Relaxed point defects in C (R-3m)

Each is one defect in a periodic cell, named by the atoms that it adds and removes. Nearby atoms may have rearranged, and its site needn't be the most stable one. Unless it was free, the lattice is the bulk crystal's, which may come from another functional.

P in place of one C atom (C59P, charge +1), loosely relaxed in r2SCAN+rVV10:
60
Lattice="-4.5752 -7.9244 0 -9.1504 0 0 -4.5752 -2.6415 -8.1698" pbc="T T T"
C -9.859 -6.501 -7.185
C -8.417 -6.511 -7.187
C -10.577 -5.297 -7.223
C -7.718 -5.301 -7.188
C -8.445 -4.056 -7.191
C -9.848 -4.036 -7.223
C -11.821 -5.23 -6.538
C -10.528 -2.991 -6.542
C -10.32 -7.589 -6.397
C -7.956 -7.598 -6.397
C -6.549 -5.154 -6.395
P -12.263 -3.485 -6.371
C -7.735 -3.115 -6.397
C -9.14 -8.293 -5.873
C -6.534 -3.783 -5.868
C -12.198 -6.24 -5.672
C -9.844 -2.158 -5.679
C -11.463 -7.449 -5.635
C -6.812 -7.449 -5.632
C -6.115 -6.22 -5.621
C -8.431 -2.203 -5.628
C -9.141 -8.84 -4.643
C -12.302 -3.466 -4.608
C -6.06 -3.506 -4.639
C -12.928 -6.031 -4.37
C -10.395 -1.634 -4.373
C -11.671 -8.174 -4.347
C -6.607 -8.189 -4.346
C -5.376 -6.037 -4.337
C -7.907 -1.655 -4.345
C -10.381 -8.922 -3.798
C -7.902 -8.906 -3.79
C -5.394 -4.557 -3.787
C -12.892 -4.542 -3.788
C -11.675 -2.409 -3.786
C -6.611 -2.394 -3.794
C -12.229 -7.061 -3.511
C -6.058 -7.076 -3.479
C -9.152 -1.725 -3.506
C -9.853 -8.385 -2.508
C -8.438 -8.401 -2.497
C -12.152 -4.369 -2.507
C -6.103 -4.35 -2.506
C -11.458 -3.133 -2.497
C -6.812 -3.126 -2.506
C -11.753 -6.8 -2.273
C -9.142 -2.277 -2.273
C -6.531 -6.799 -2.243
C -10.555 -7.472 -1.744
C -7.729 -7.48 -1.732
C -11.725 -5.434 -1.738
C -6.542 -5.425 -1.732
C -10.316 -2.981 -1.741
C -7.958 -2.975 -1.75
C -9.836 -6.536 -0.941
C -8.434 -6.54 -0.934
C -10.554 -5.285 -0.944
C -7.709 -5.282 -0.938
C -9.852 -4.07 -0.947
C -8.412 -4.068 -0.95

P in place of one C atom (C59P, charge -1), loosely relaxed in r2SCAN+rVV10:
60
Lattice="-4.5752 -7.9244 0 -9.1504 0 0 -4.5752 -2.6415 -8.1698" pbc="T T T"
C -9.845 -6.51 -7.162
C -8.407 -6.522 -7.159
C -10.563 -5.307 -7.2
C -7.709 -5.312 -7.16
C -8.435 -4.071 -7.168
C -9.837 -4.047 -7.205
C -11.805 -5.211 -6.511
C -10.537 -3.016 -6.519
C -10.297 -7.603 -6.367
C -7.955 -7.616 -6.369
C -6.537 -5.152 -6.367
P -12.281 -3.473 -6.374
C -7.716 -3.132 -6.373
C -9.123 -8.32 -5.859
C -6.508 -3.791 -5.857
C -12.185 -6.239 -5.663
C -9.839 -2.167 -5.675
C -11.451 -7.449 -5.621
C -6.8 -7.45 -5.61
C -6.11 -6.233 -5.601
C -8.422 -2.21 -5.623
C -9.118 -8.938 -4.636
C -5.981 -3.491 -4.634
C -12.582 -3.3 -4.627
C -12.92 -6.031 -4.368
C -10.389 -1.636 -4.373
C -11.66 -8.178 -4.339
C -6.592 -8.181 -4.319
C -5.374 -6.05 -4.314
C -7.898 -1.664 -4.337
C -10.372 -8.938 -3.783
C -5.382 -4.578 -3.752
C -12.957 -4.516 -3.795
C -11.724 -2.362 -3.791
C -6.598 -2.399 -3.782
C -7.874 -8.906 -3.749
C -12.23 -7.062 -3.509
C -9.15 -1.722 -3.51
C -6.037 -7.084 -3.448
C -9.847 -8.365 -2.507
C -8.437 -8.37 -2.485
C -12.168 -4.352 -2.547
C -6.129 -4.36 -2.493
C -11.474 -3.131 -2.541
C -6.829 -3.139 -2.506
C -11.763 -6.791 -2.272
C -9.153 -2.273 -2.274
C -6.531 -6.796 -2.219
C -11.738 -5.418 -1.764
C -10.332 -2.973 -1.763
C -10.559 -7.456 -1.742
C -7.735 -7.464 -1.705
C -6.557 -5.42 -1.708
C -7.976 -2.977 -1.745
C -10.576 -5.267 -0.959
C -9.878 -4.054 -0.96
C -9.852 -6.519 -0.939
C -8.451 -6.523 -0.917
C -7.729 -5.268 -0.919
C -8.432 -4.058 -0.939

P in place of one C atom (C59P, atomic moments summing to 0.6 μB), loosely relaxed in r2SCAN+rVV10:
60
Lattice="-4.5752 -7.9244 0 -9.1504 0 0 -4.5752 -2.6415 -8.1698" pbc="T T T"
C -9.849 -6.511 -7.177
C -8.405 -6.52 -7.172
C -10.563 -5.308 -7.217
C -7.708 -5.31 -7.171
C -8.435 -4.065 -7.179
C -9.836 -4.047 -7.217
C -11.804 -5.212 -6.526
C -10.538 -3.017 -6.532
C -10.311 -7.595 -6.382
C -7.951 -7.605 -6.377
C -6.543 -5.162 -6.372
P -12.29 -3.468 -6.395
C -7.73 -3.121 -6.383
C -9.134 -8.301 -5.853
C -6.53 -3.788 -5.853
C -12.188 -6.229 -5.668
C -9.853 -2.171 -5.674
C -6.807 -7.452 -5.613
C -11.457 -7.44 -5.626
C -6.109 -6.228 -5.605
C -8.437 -2.209 -5.624
C -9.14 -8.849 -4.622
C -6.058 -3.51 -4.623
C -12.383 -3.419 -4.62
C -12.92 -6.027 -4.364
C -10.397 -1.636 -4.366
C -11.666 -8.173 -4.343
C -6.605 -8.186 -4.323
C -5.372 -6.038 -4.32
C -7.905 -1.657 -4.343
C -10.382 -8.923 -3.777
C -7.897 -8.917 -3.763
C -5.385 -4.555 -3.763
C -12.928 -4.533 -3.787
C -11.699 -2.384 -3.788
C -6.614 -2.397 -3.778
C -12.22 -7.056 -3.506
C -6.039 -7.081 -3.461
C -9.152 -1.728 -3.505
C -9.849 -8.377 -2.491
C -8.435 -8.384 -2.477
C -12.172 -4.353 -2.516
C -6.117 -4.354 -2.485
C -11.475 -3.128 -2.51
C -6.82 -3.131 -2.492
C -11.755 -6.788 -2.27
C -9.153 -2.277 -2.272
C -6.532 -6.797 -2.234
C -10.558 -7.461 -1.735
C -7.734 -7.465 -1.711
C -11.738 -5.417 -1.745
C -6.557 -5.423 -1.717
C -10.332 -2.975 -1.744
C -7.971 -2.976 -1.74
C -9.85 -6.523 -0.933
C -8.45 -6.526 -0.92
C -10.574 -5.27 -0.943
C -7.727 -5.27 -0.925
C -9.876 -4.057 -0.944
C -8.428 -4.058 -0.937

P in place of one C atom (C59P, charge +1), relaxed in HSE06:
60
Lattice="-4.5752 -7.9244 0 -9.1504 0 0 -4.5752 -2.6415 -8.1698" pbc="T T T"
C -9.857 -6.495 -7.158
C -8.419 -6.505 -7.159
C -10.572 -5.298 -7.197
C -7.725 -5.302 -7.159
C -8.451 -4.06 -7.161
C -9.846 -4.04 -7.199
C -11.811 -5.229 -6.517
C -10.524 -3.001 -6.521
C -10.315 -7.578 -6.373
C -7.962 -7.588 -6.376
C -6.561 -5.159 -6.372
C -7.744 -3.123 -6.374
P -12.26 -3.485 -6.345
C -9.141 -8.289 -5.858
C -6.543 -3.788 -5.855
C -12.197 -6.239 -5.665
C -9.846 -2.161 -5.668
C -11.462 -7.442 -5.626
C -6.816 -7.447 -5.621
C -6.117 -6.224 -5.614
C -8.436 -2.202 -5.622
C -9.144 -8.847 -4.64
C -12.3 -3.469 -4.597
C -6.061 -3.506 -4.638
C -12.93 -6.031 -4.369
C -10.396 -1.628 -4.369
C -11.668 -8.181 -4.35
C -6.607 -8.192 -4.342
C -5.368 -6.034 -4.34
C -7.901 -1.65 -4.348
C -10.384 -8.929 -3.794
C -7.901 -8.914 -3.792
C -5.393 -4.556 -3.788
C -12.901 -4.544 -3.785
C -11.675 -2.403 -3.786
C -6.611 -2.391 -3.793
C -12.224 -7.062 -3.515
C -6.049 -7.077 -3.484
C -9.148 -1.724 -3.51
C -9.844 -8.385 -2.516
C -8.434 -8.392 -2.508
C -12.152 -4.364 -2.515
C -6.109 -4.353 -2.514
C -11.454 -3.136 -2.507
C -6.813 -3.133 -2.516
C -11.741 -6.793 -2.291
C -6.534 -6.797 -2.264
C -9.141 -2.283 -2.289
C -10.545 -7.465 -1.768
C -7.733 -7.467 -1.751
C -11.713 -5.428 -1.762
C -6.557 -5.426 -1.753
C -10.311 -2.99 -1.762
C -7.963 -2.987 -1.771
C -9.834 -6.532 -0.97
C -8.439 -6.534 -0.962
C -10.548 -5.285 -0.973
C -7.717 -5.281 -0.965
C -9.851 -4.076 -0.976
C -8.416 -4.073 -0.977

P in place of one C atom (C59P, atomic moments summing to 0.5 μB), loosely relaxed in HSE06:
60
Lattice="-4.5752 -7.9244 0 -9.1504 0 0 -4.5752 -2.6415 -8.1698" pbc="T T T"
C -10.561 -5.306 -7.19
C -9.836 -4.048 -7.19
C -9.848 -6.501 -7.148
C -8.41 -6.513 -7.144
C -7.716 -5.309 -7.144
C -8.443 -4.068 -7.149
C -11.798 -5.216 -6.507
C -10.533 -3.019 -6.512
C -10.306 -7.583 -6.36
C -7.957 -7.592 -6.356
C -6.557 -5.165 -6.35
P -12.282 -3.475 -6.386
C -7.737 -3.13 -6.36
C -9.134 -8.296 -5.839
C -6.537 -3.793 -5.835
C -12.188 -6.232 -5.66
C -9.85 -2.171 -5.665
C -11.454 -7.437 -5.616
C -6.811 -7.449 -5.602
C -6.113 -6.23 -5.596
C -8.438 -2.21 -5.615
C -9.139 -8.853 -4.62
C -6.055 -3.511 -4.618
C -12.382 -3.419 -4.619
C -12.923 -6.023 -4.362
C -10.399 -1.635 -4.363
C -11.666 -8.179 -4.343
C -6.602 -8.189 -4.321
C -5.366 -6.04 -4.321
C -7.902 -1.651 -4.343
C -10.385 -8.929 -3.778
C -7.892 -8.922 -3.767
C -5.377 -4.56 -3.765
C -12.93 -4.532 -3.785
C -11.697 -2.383 -3.788
C -6.614 -2.392 -3.78
C -12.221 -7.056 -3.511
C -6.039 -7.081 -3.462
C -9.151 -1.726 -3.507
C -9.846 -8.377 -2.5
C -8.437 -8.381 -2.49
C -12.17 -4.351 -2.52
C -6.12 -4.353 -2.496
C -11.472 -3.13 -2.516
C -6.822 -3.135 -2.503
C -11.746 -6.782 -2.288
C -9.152 -2.283 -2.286
C -6.538 -6.794 -2.248
C -10.55 -7.453 -1.758
C -11.726 -5.414 -1.764
C -10.326 -2.986 -1.763
C -7.976 -2.988 -1.762
C -7.742 -7.457 -1.734
C -6.569 -5.419 -1.74
C -9.847 -6.52 -0.961
C -10.567 -5.271 -0.969
C -7.734 -5.27 -0.953
C -9.872 -4.064 -0.971
C -8.43 -4.064 -0.965
C -8.454 -6.522 -0.95

P in place of one C atom (C59P, charge -1), loosely relaxed in HSE06:
60
Lattice="-4.5752 -7.9244 0 -9.1504 0 0 -4.5752 -2.6415 -8.1698" pbc="T T T"
C -10.557 -5.307 -7.17
C -9.833 -4.05 -7.175
C -9.842 -6.503 -7.131
C -8.408 -6.516 -7.127
C -7.714 -5.311 -7.128
C -8.438 -4.074 -7.136
C -11.793 -5.205 -6.487
C -10.537 -3.027 -6.496
P -12.294 -3.463 -6.361
C -10.288 -7.593 -6.342
C -7.962 -7.607 -6.345
C -6.549 -5.154 -6.341
C -7.721 -3.141 -6.347
C -9.122 -8.322 -5.845
C -6.51 -3.793 -5.841
C -12.181 -6.236 -5.654
C -9.841 -2.172 -5.664
C -11.448 -7.442 -5.615
C -6.802 -7.447 -5.598
C -6.113 -6.237 -5.591
C -8.429 -2.211 -5.618
C -9.119 -8.951 -4.637
C -5.97 -3.484 -4.634
C -12.601 -3.289 -4.619
C -12.924 -6.029 -4.366
C -10.392 -1.633 -4.368
C -11.66 -8.184 -4.342
C -6.594 -8.185 -4.315
C -5.369 -6.047 -4.313
C -7.893 -1.658 -4.343
C -10.374 -8.942 -3.785
C -7.874 -8.913 -3.754
C -5.378 -4.577 -3.754
C -12.962 -4.517 -3.795
C -11.723 -2.36 -3.793
C -6.597 -2.395 -3.785
C -12.223 -7.062 -3.515
C -6.034 -7.084 -3.452
C -9.147 -1.726 -3.514
C -12.168 -4.35 -2.554
C -9.841 -8.37 -2.515
C -8.435 -8.367 -2.495
C -6.13 -4.362 -2.501
C -11.471 -3.134 -2.55
C -6.825 -3.143 -2.516
C -11.75 -6.785 -2.291
C -9.151 -2.283 -2.291
C -6.536 -6.794 -2.237
C -10.549 -7.451 -1.767
C -11.726 -5.413 -1.786
C -10.327 -2.987 -1.784
C -7.977 -2.989 -1.769
C -7.742 -7.453 -1.726
C -6.572 -5.42 -1.73
C -9.851 -6.516 -0.968
C -10.571 -5.267 -0.987
C -9.876 -4.061 -0.987
C -8.435 -4.062 -0.969
C -8.458 -6.518 -0.946
C -7.738 -5.268 -0.948

N in place of one C atom (C59N, charge -1), loosely relaxed in r2SCAN+rVV10:
60
Lattice="-4.5752 -7.9244 0 -9.1504 0 0 -4.5752 -2.6415 -8.1698" pbc="T T T"
C -9.88 -6.492 -7.254
C -10.576 -5.281 -7.257
C -8.433 -6.489 -7.24
C -7.73 -5.282 -7.242
C -9.852 -4.031 -7.231
C -8.453 -4.028 -7.228
C -10.332 -7.598 -6.451
C -11.763 -5.124 -6.473
C -7.974 -7.582 -6.437
C -6.562 -5.116 -6.433
C -10.559 -3.102 -6.407
C -7.755 -3.091 -6.414
C -9.15 -8.293 -5.911
C -11.759 -3.784 -5.911
C -6.559 -3.767 -5.889
C -11.463 -7.46 -5.69
C -6.843 -7.442 -5.663
C -12.123 -6.197 -5.655
C -6.24 -6.169 -5.6
C -9.868 -2.166 -5.65
C -8.452 -2.177 -5.642
C -9.15 -8.832 -4.666
C -12.261 -3.505 -4.674
C -6.08 -3.511 -4.656
C -11.653 -8.16 -4.376
C -6.651 -8.154 -4.363
C -10.409 -1.619 -4.354
C -7.912 -1.629 -4.356
C -12.541 -5.96 -4.323
N -5.795 -5.939 -4.305
C -10.384 -8.908 -3.814
C -7.922 -8.927 -3.794
C -12.921 -4.59 -3.826
C -5.417 -4.589 -3.814
C -11.708 -2.387 -3.809
C -6.622 -2.396 -3.805
C -12.168 -7.023 -3.523
C -6.188 -7.002 -3.507
C -9.161 -1.693 -3.502
C -9.863 -8.364 -2.513
C -8.456 -8.387 -2.494
C -12.202 -4.368 -2.512
C -6.133 -4.363 -2.508
C -11.501 -3.142 -2.521
C -6.835 -3.138 -2.523
C -9.17 -2.285 -2.289
C -11.799 -6.815 -2.19
C -6.534 -6.801 -2.207
C -10.353 -2.973 -1.75
C -7.984 -2.986 -1.765
C -10.583 -7.455 -1.73
C -7.732 -7.49 -1.701
C -11.758 -5.448 -1.733
C -6.574 -5.425 -1.734
C -9.888 -4.061 -0.961
C -8.44 -4.066 -0.964
C -9.854 -6.52 -0.926
C -8.451 -6.535 -0.923
C -10.574 -5.276 -0.934
C -7.743 -5.277 -0.935

N in place of one C atom (C59N, atomic moments summing to 0.6 μB), loosely relaxed in r2SCAN+rVV10:
60
Lattice="-4.5752 -7.9244 0 -9.1504 0 0 -4.5752 -2.6415 -8.1698" pbc="T T T"
C -9.88 -6.512 -7.205
C -8.431 -6.511 -7.205
C -10.565 -5.292 -7.189
C -7.732 -5.297 -7.203
C -9.852 -4.055 -7.192
C -8.452 -4.041 -7.206
C -10.335 -7.595 -6.412
C -7.972 -7.595 -6.408
C -11.699 -5.132 -6.357
C -6.565 -5.147 -6.403
C -10.558 -3.15 -6.364
C -7.744 -3.104 -6.411
C -9.156 -8.295 -5.881
N -11.735 -3.791 -5.892
C -6.545 -3.77 -5.881
C -11.479 -7.43 -5.643
C -6.821 -7.445 -5.649
C -12.177 -6.205 -5.623
C -6.122 -6.218 -5.64
C -9.874 -2.193 -5.629
C -8.461 -2.195 -5.642
C -9.15 -8.853 -4.653
C -12.285 -3.479 -4.675
C -6.055 -3.491 -4.658
C -11.688 -8.17 -4.358
C -6.617 -8.181 -4.358
C -5.383 -6.031 -4.352
C -10.403 -1.638 -4.351
C -7.92 -1.641 -4.36
C -12.921 -6.023 -4.35
C -10.395 -8.915 -3.806
C -7.908 -8.927 -3.794
C -12.929 -4.544 -3.81
C -5.382 -4.541 -3.797
C -11.69 -2.384 -3.815
C -6.625 -2.386 -3.805
C -12.242 -7.065 -3.502
C -6.068 -7.067 -3.5
C -9.156 -1.711 -3.501
C -9.862 -8.369 -2.519
C -8.449 -8.383 -2.509
C -12.182 -4.349 -2.529
C -6.124 -4.346 -2.517
C -11.486 -3.124 -2.526
C -6.832 -3.127 -2.523
C -11.767 -6.793 -2.274
C -6.542 -6.794 -2.264
C -9.157 -2.27 -2.277
C -11.747 -5.416 -1.757
C -6.562 -5.418 -1.751
C -10.341 -2.971 -1.758
C -7.976 -2.973 -1.756
C -10.565 -7.458 -1.748
C -7.742 -7.465 -1.744
C -9.853 -6.519 -0.951
C -8.453 -6.521 -0.95
C -10.58 -5.266 -0.96
C -7.732 -5.267 -0.956
C -9.882 -4.054 -0.961
C -8.433 -4.055 -0.958

N in place of one C atom (C239N, charge +1), relaxed in r2SCAN+rVV10:
240
Lattice="-9.1504 -5.283 8.1698 0 10.5659 8.1698 -9.1504 5.283 -8.1698" pbc="T T T"
C -11.117 4.149 -5.892
C -7.186 4.149 -5.894
C -9.159 7.555 -5.891
C -10.626 4.431 -4.668
C -7.68 4.432 -4.67
C -9.158 6.989 -4.664
C -9.946 3.39 -3.809
C -8.36 3.388 -3.813
C -11.191 5.538 -3.807
C -7.116 5.543 -3.812
C -10.398 6.916 -3.804
C -7.912 6.918 -3.81
C -10.685 3.582 -2.516
C -7.62 3.582 -2.521
C -11.391 4.803 -2.515
C -6.915 4.804 -2.52
C -9.858 7.46 -2.512
C -8.446 7.463 -2.517
C -11.137 2.509 -1.762
C -7.169 2.508 -1.767
C -12.546 4.95 -1.761
C -5.76 4.949 -1.764
C -10.559 8.384 -1.751
C -7.742 8.39 -1.763
C -14.427 1.402 -0.96
C -13.028 1.402 -0.961
C -5.279 1.4 -0.968
C -3.879 1.399 -0.966
C -15.152 2.656 -0.96
C -12.304 2.656 -0.962
C -6.003 2.654 -0.966
C -3.155 2.655 -0.964
C -14.453 3.867 -0.96
C -13.003 3.867 -0.96
C -5.304 3.866 -0.964
C -3.855 3.866 -0.963
C -9.848 9.322 -0.953
C -8.449 9.324 -0.957
C -10.57 10.577 -0.955
C -7.725 10.579 -0.958
C -9.871 11.789 -0.955
C -8.422 11.791 -0.953
C -9.876 4.056 0.956
C -8.427 4.057 0.956
C -10.575 5.268 0.955
C -7.727 5.267 0.955
C -9.85 6.521 0.954
C -8.451 6.522 0.953
C -15.135 -0.463 1.755
C -12.318 -0.463 1.757
C -5.986 -0.464 1.757
C -3.168 -0.463 1.756
C -17.131 2.979 1.755
C -10.333 2.974 1.756
C -7.972 2.974 1.759
C -1.19 2.982 1.773
C -15.72 5.422 1.755
C -11.743 5.414 1.755
C -6.56 5.414 1.754
C -2.563 5.415 1.814
C -10.56 7.458 1.755
C -7.742 7.461 1.752
C -12.546 10.9 1.756
C -5.758 10.899 1.751
C -11.136 13.34 1.756
C -7.165 13.34 1.755
C -11.116 -1.132 2.278
C -7.187 -1.134 2.279
C -9.153 2.27 2.278
C -15.695 6.795 2.279
C -11.762 6.789 2.276
C -6.541 6.789 2.274
C -13.727 10.196 2.276
C -4.576 10.195 2.273
N -2.561 6.76 2.352
C -14.433 0.465 2.51
C -13.021 0.464 2.511
C -5.284 0.464 2.511
C -3.871 0.464 2.511
C -15.974 3.125 2.509
C -11.489 3.119 2.51
C -6.816 3.118 2.512
C -2.345 3.123 2.527
C -15.269 4.347 2.509
C -12.195 4.341 2.508
C -6.108 4.341 2.509
C -9.858 8.387 2.508
C -8.445 8.386 2.508
C -11.391 11.045 2.51
C -6.912 11.045 2.507
C -10.685 12.267 2.51
C -7.618 12.267 2.507
C -3.038 4.353 2.554
C -7.678 -0.85 3.503
C -10.626 -0.849 3.503
C -9.153 1.702 3.502
C -3.058 7.048 3.536
C -15.207 7.078 3.505
C -12.254 7.075 3.5
C -6.044 7.082 3.494
C -13.726 9.627 3.5
C -4.58 9.616 3.493
C -14.971 1.01 3.801
C -12.485 1.008 3.804
C -5.82 1.007 3.804
C -3.337 1.002 3.807
C -15.768 2.383 3.8
C -11.692 2.384 3.803
C -6.615 2.38 3.804
C -2.549 2.378 3.815
C -14.524 4.539 3.8
C -12.935 4.535 3.8
C -5.373 4.535 3.804
C -3.787 4.529 3.83
C -10.395 8.933 3.8
C -7.91 8.931 3.799
C -11.189 10.307 3.802
C -7.116 10.308 3.798
C -9.946 12.461 3.803
C -8.359 12.458 3.799
C -9.945 -1.89 4.362
C -8.359 -1.893 4.361
C -11.19 0.26 4.362
C -7.116 0.26 4.361
C -10.396 1.636 4.36
C -7.911 1.634 4.361
C -14.523 6.034 4.36
C -12.935 6.032 4.357
C -5.373 6.035 4.357
C -3.781 6.017 4.373
C -15.764 8.188 4.366
C -11.691 8.186 4.358
C -6.614 8.186 4.356
C -2.527 8.19 4.373
C -14.968 9.564 4.361
C -12.484 9.559 4.36
C -5.822 9.559 4.355
C -3.338 9.56 4.356
C -13.729 0.941 4.662
C -4.58 0.938 4.665
C -15.206 3.496 4.656
C -12.255 3.494 4.661
C -6.054 3.491 4.662
C -3.109 3.481 4.684
C -9.153 8.865 4.658
C -10.626 11.417 4.661
C -7.679 11.417 4.658
C -11.488 7.448 5.649
C -6.816 7.449 5.647
C -5.285 10.103 5.646
C -3.873 10.1 5.65
C -10.686 -1.699 5.655
C -7.62 -1.699 5.654
C -11.391 -0.477 5.654
C -6.914 -0.477 5.654
C -9.859 2.179 5.654
C -8.447 2.179 5.654
C -15.262 6.225 5.653
C -12.195 6.226 5.651
C -6.108 6.228 5.651
C -3.037 6.22 5.662
C -15.965 7.448 5.657
C -2.331 7.443 5.662
C -14.432 10.104 5.654
C -13.02 10.104 5.653
C -13.729 0.372 5.886
C -4.578 0.37 5.889
C -15.693 3.777 5.883
C -11.764 3.778 5.885
C -6.543 3.778 5.885
C -2.61 3.77 5.902
C -9.152 8.298 5.883
C -11.117 11.701 5.885
C -7.189 11.7 5.882
C -11.137 -2.773 6.408
C -7.168 -2.772 6.408
C -12.547 -0.332 6.408
C -5.759 -0.333 6.409
C -10.562 3.107 6.407
C -7.744 3.107 6.408
C -2.586 5.146 6.415
C -15.712 5.151 6.406
C -11.743 5.153 6.405
C -6.561 5.153 6.404
C -17.116 7.593 6.419
C -10.333 7.594 6.403
C -7.971 7.594 6.402
C -1.175 7.59 6.415
C -15.136 11.031 6.409
C -12.318 11.031 6.408
C -5.987 11.029 6.401
C -3.169 11.03 6.403
C -9.853 4.046 7.207
C -8.453 4.046 7.207
C -10.577 5.301 7.205
C -7.727 5.301 7.203
C -9.877 6.512 7.205
C -8.428 6.511 7.202
C -9.885 -1.221 9.137
C -8.437 -1.22 9.125
C -7.737 -0.007 9.125
C -8.46 1.247 9.136
C -14.45 6.7 9.123
C -13 6.7 9.124
C -5.301 6.699 9.125
C -3.852 6.7 9.125
C -15.148 7.911 9.124
C -12.303 7.912 9.127
C -6 7.911 9.126
C -3.153 7.911 9.125
C -14.425 9.166 9.125
C -13.026 9.166 9.126
C -5.276 9.165 9.125
C -3.877 9.165 9.125
C -10.577 -0.005 9.159
C -9.859 1.238 9.158
C -7.753 2.18 9.943
C -12.544 5.616 9.923
C -5.758 5.616 9.925
C -11.137 8.058 9.929
C -7.167 8.058 9.927
C -10.545 2.152 9.983
C -9.865 3.095 10.724
C -8.452 3.11 10.697
C -11.389 5.762 10.679
C -6.913 5.762 10.68
C -10.684 6.985 10.682
C -7.619 6.985 10.68
C -10.391 3.655 11.999
C -7.91 3.659 11.985
C -11.19 5.027 11.973
C -7.112 5.03 11.975
C -9.944 7.18 11.974
C -8.358 7.177 11.973
C -10.625 6.138 12.831
C -7.678 6.138 12.834
C -9.146 3.593 12.853
C -9.146 3.015 14.071
C -11.118 6.419 14.055
C -7.186 6.42 14.058

As in place of one C atom (AsC59, charge +1), relaxed in r2SCAN+rVV10:
60
Lattice="-4.5752 -7.9244 0 -9.1504 0 0 -4.5752 -2.6415 -8.1698" pbc="T T T"
C -9.85 -6.5 -7.178
C -8.41 -6.513 -7.181
C -10.575 -5.301 -7.226
C -7.712 -5.305 -7.182
C -8.441 -4.063 -7.183
C -9.843 -4.036 -7.226
C -11.832 -5.242 -6.567
C -10.522 -2.973 -6.572
As -12.435 -3.38 -6.511
C -10.314 -7.59 -6.389
C -7.951 -7.6 -6.39
C -6.543 -5.159 -6.388
C -7.732 -3.119 -6.388
C -9.135 -8.293 -5.866
C -6.536 -3.789 -5.862
C -12.196 -6.239 -5.684
C -9.845 -2.161 -5.684
C -6.808 -7.454 -5.626
C -11.459 -7.449 -5.634
C -6.109 -6.225 -5.616
C -8.431 -2.207 -5.623
C -9.14 -8.839 -4.634
C -6.056 -3.508 -4.634
C -12.341 -3.447 -4.601
C -12.922 -6.035 -4.373
C -10.392 -1.634 -4.373
C -11.663 -8.176 -4.348
C -6.606 -8.19 -4.338
C -5.37 -6.036 -4.333
C -7.902 -1.658 -4.344
C -10.376 -8.924 -3.787
C -7.9 -8.907 -3.783
C -5.394 -4.56 -3.777
C -12.891 -4.545 -3.788
C -11.674 -2.415 -3.789
C -6.607 -2.398 -3.786
C -12.218 -7.061 -3.512
C -6.047 -7.078 -3.477
C -9.147 -1.729 -3.506
C -9.842 -8.39 -2.5
C -8.427 -8.401 -2.488
C -12.147 -4.371 -2.51
C -6.099 -4.358 -2.496
C -11.451 -3.138 -2.501
C -6.805 -3.131 -2.499
C -11.744 -6.799 -2.273
C -9.138 -2.281 -2.273
C -6.523 -6.805 -2.24
C -10.549 -7.475 -1.743
C -7.721 -7.478 -1.722
C -11.722 -5.434 -1.737
C -6.541 -5.433 -1.723
C -10.312 -2.985 -1.742
C -7.955 -2.979 -1.748
C -9.834 -6.537 -0.936
C -8.433 -6.541 -0.926
C -10.553 -5.287 -0.94
C -7.708 -5.284 -0.931
C -9.852 -4.073 -0.944
C -8.412 -4.071 -0.946

As in place of one C atom (AsC59, charge -1), loosely relaxed in r2SCAN+rVV10:
60
Lattice="-4.5752 -7.9244 0 -9.1504 0 0 -4.5752 -2.6415 -8.1698" pbc="T T T"
C -9.831 -6.512 -7.164
C -8.396 -6.528 -7.16
C -10.558 -5.315 -7.217
C -7.697 -5.32 -7.161
C -8.427 -4.083 -7.17
C -9.828 -4.049 -7.223
C -11.818 -5.246 -6.562
C -10.513 -2.987 -6.572
As -12.413 -3.396 -6.514
C -10.283 -7.608 -6.369
C -7.945 -7.621 -6.368
C -6.527 -5.159 -6.368
C -7.708 -3.143 -6.376
C -9.112 -8.326 -5.862
C -6.499 -3.798 -5.859
C -12.18 -6.253 -5.684
C -9.825 -2.166 -5.697
C -11.439 -7.459 -5.629
C -6.79 -7.455 -5.607
C -6.102 -6.239 -5.6
C -8.409 -2.218 -5.629
C -9.107 -8.952 -4.638
C -5.971 -3.496 -4.636
C -12.635 -3.264 -4.609
C -12.915 -6.036 -4.385
C -10.382 -1.639 -4.39
C -11.649 -8.183 -4.345
C -6.584 -8.185 -4.319
C -5.367 -6.053 -4.315
C -7.89 -1.671 -4.343
C -10.363 -8.944 -3.787
C -5.377 -4.585 -3.751
C -12.956 -4.511 -3.803
C -11.722 -2.362 -3.795
C -6.591 -2.403 -3.786
C -7.863 -8.907 -3.749
C -12.221 -7.063 -3.524
C -9.145 -1.729 -3.523
C -6.028 -7.088 -3.447
C -12.163 -4.356 -2.559
C -11.467 -3.135 -2.551
C -9.841 -8.37 -2.512
C -8.43 -8.372 -2.487
C -6.124 -4.364 -2.493
C -6.822 -3.142 -2.511
C -11.757 -6.792 -2.285
C -9.148 -2.278 -2.285
C -6.524 -6.8 -2.22
C -10.553 -7.457 -1.752
C -11.731 -5.421 -1.775
C -10.326 -2.977 -1.772
C -7.971 -2.98 -1.753
C -7.73 -7.467 -1.707
C -6.552 -5.423 -1.709
C -10.571 -5.269 -0.968
C -9.873 -4.057 -0.967
C -9.848 -6.521 -0.947
C -8.446 -6.526 -0.92
C -7.724 -5.27 -0.922
C -8.427 -4.059 -0.945
